Relaxed structures: Ni(111) on ZnO(10−10) (wurtzite structure)

The metal film is strained to fit the substrate, and the learned potential PET-MAD placed it. DFT then relaxed the substrate's upper half and the film's two nearest planes, with the rest of the film rigid.

The substrate's slab alone (30 O and 30 Zn atoms), relaxed in r2SCAN+rVV10:
60
Lattice="-6.4503 5.1955 0 -3.2252 -10.391 0 0 0 25.5508" pbc="T T F"
O -3.225 -8.405 5.5
O -6.45 -3.21 5.5
O -3.225 -3.21 5.5
O -6.45 1.986 5.5
O -3.225 1.986 5.5
Zn -3.228 -10.224 5.771
Zn -6.453 -5.029 5.771
Zn -3.228 -5.029 5.771
Zn -6.453 0.167 5.771
Zn -3.228 0.167 5.771
Zn -4.837 -7.808 6.318
Zn -8.062 -2.612 6.318
Zn -4.837 -2.612 6.318
Zn -1.612 -2.612 6.318
Zn -4.837 2.583 6.318
O -8.066 -5.841 6.381
O -4.84 -5.841 6.381
O -8.066 -0.645 6.381
O -4.84 -0.645 6.381
O -1.615 -0.645 6.381
O -4.838 -8.418 8.28
Zn -8.063 -5.194 8.28
Zn -4.838 -5.194 8.28
Zn -1.613 -5.194 8.28
O -8.063 -3.222 8.28
O -4.838 -3.222 8.28
O -1.613 -3.222 8.28
Zn -4.838 0.002 8.28
Zn -1.613 0.002 8.28
O -4.838 1.973 8.28
Zn -6.452 -7.773 9.129
Zn -3.226 -7.773 9.129
Zn -6.452 -2.578 9.129
Zn -3.226 -2.578 9.129
Zn -6.451 2.618 9.129
O -6.451 -5.808 9.18
O -3.226 -5.808 9.18
O -6.451 -0.612 9.18
O -3.226 -0.612 9.18
O -6.451 4.583 9.18
O -3.225 -8.404 11.044
O -6.45 -3.209 11.044
O -3.225 -3.209 11.044
O -6.45 1.987 11.044
O -3.225 1.987 11.044
Zn -3.226 -10.371 11.136
Zn -6.451 -5.175 11.136
Zn -3.226 -5.175 11.136
Zn -6.451 0.02 11.136
Zn -3.226 0.02 11.136
Zn -4.838 -7.594 11.658
Zn -8.063 -2.398 11.658
Zn -4.838 -2.398 11.658
Zn -1.613 -2.398 11.658
Zn -4.838 2.797 11.658
O -8.064 -5.774 11.955
O -4.838 -5.774 11.956
O -8.064 -0.579 11.955
O -4.838 -0.579 11.955
O -1.613 -0.579 11.955

The strained film alone (64 Ni atoms), relaxed in r2SCAN+rVV10:
64
Lattice="-6.4503 5.1955 0 -3.2252 -10.391 0 0 0 25.5508" pbc="T T F"
Ni -2.955 -8.753 14.287
Ni -5.374 -8.428 14.287
Ni -3.762 -6.48 14.287
Ni -6.181 -6.155 14.287
Ni -8.6 -5.83 14.287
Ni -2.149 -4.531 14.287
Ni -4.568 -4.207 14.287
Ni -6.987 -3.882 14.287
Ni -2.955 -2.258 14.287
Ni -5.374 -1.934 14.287
Ni -7.793 -1.609 14.287
Ni -1.343 -0.31 14.287
Ni -3.762 0.015 14.287
Ni -6.181 0.339 14.287
Ni -4.568 2.288 14.287
Ni -6.987 2.612 14.287
Ni -4.26 -9.317 16.266
Ni -2.647 -7.369 16.266
Ni -5.066 -7.044 16.266
Ni -7.485 -6.719 16.266
Ni -3.453 -5.096 16.266
Ni -5.872 -4.771 16.266
Ni -8.291 -4.446 16.266
Ni -1.841 -3.147 16.266
Ni -4.26 -2.823 16.266
Ni -6.679 -2.498 16.266
Ni -2.647 -0.874 16.266
Ni -5.066 -0.55 16.266
Ni -7.485 -0.225 16.266
Ni -3.453 1.399 16.266
Ni -5.872 1.723 16.266
Ni -6.679 3.996 16.266
Ni -3.952 -7.933 18.252
Ni -6.371 -7.609 18.252
Ni -2.339 -5.985 18.252
Ni -4.758 -5.66 18.252
Ni -7.177 -5.336 18.252
Ni -9.596 -5.011 18.252
Ni -3.145 -3.712 18.252
Ni -5.564 -3.387 18.252
Ni -7.983 -3.063 18.252
Ni -1.533 -1.764 18.252
Ni -3.952 -1.439 18.252
Ni -6.37 -1.114 18.252
Ni -2.339 0.509 18.252
Ni -4.758 0.834 18.252
Ni -7.177 1.159 18.252
Ni -5.564 3.107 18.252
Ni -2.877 -8.799 20.254
Ni -5.296 -8.474 20.254
Ni -3.683 -6.526 20.254
Ni -6.102 -6.201 20.254
Ni -8.521 -5.877 20.254
Ni -2.07 -4.578 20.254
Ni -4.489 -4.253 20.254
Ni -6.908 -3.928 20.254
Ni -2.877 -2.305 20.254
Ni -5.295 -1.98 20.254
Ni -7.714 -1.655 20.254
Ni -1.264 -0.357 20.254
Ni -3.683 -0.032 20.254
Ni -6.102 0.293 20.254
Ni -4.489 2.241 20.254
Ni -6.908 2.566 20.254
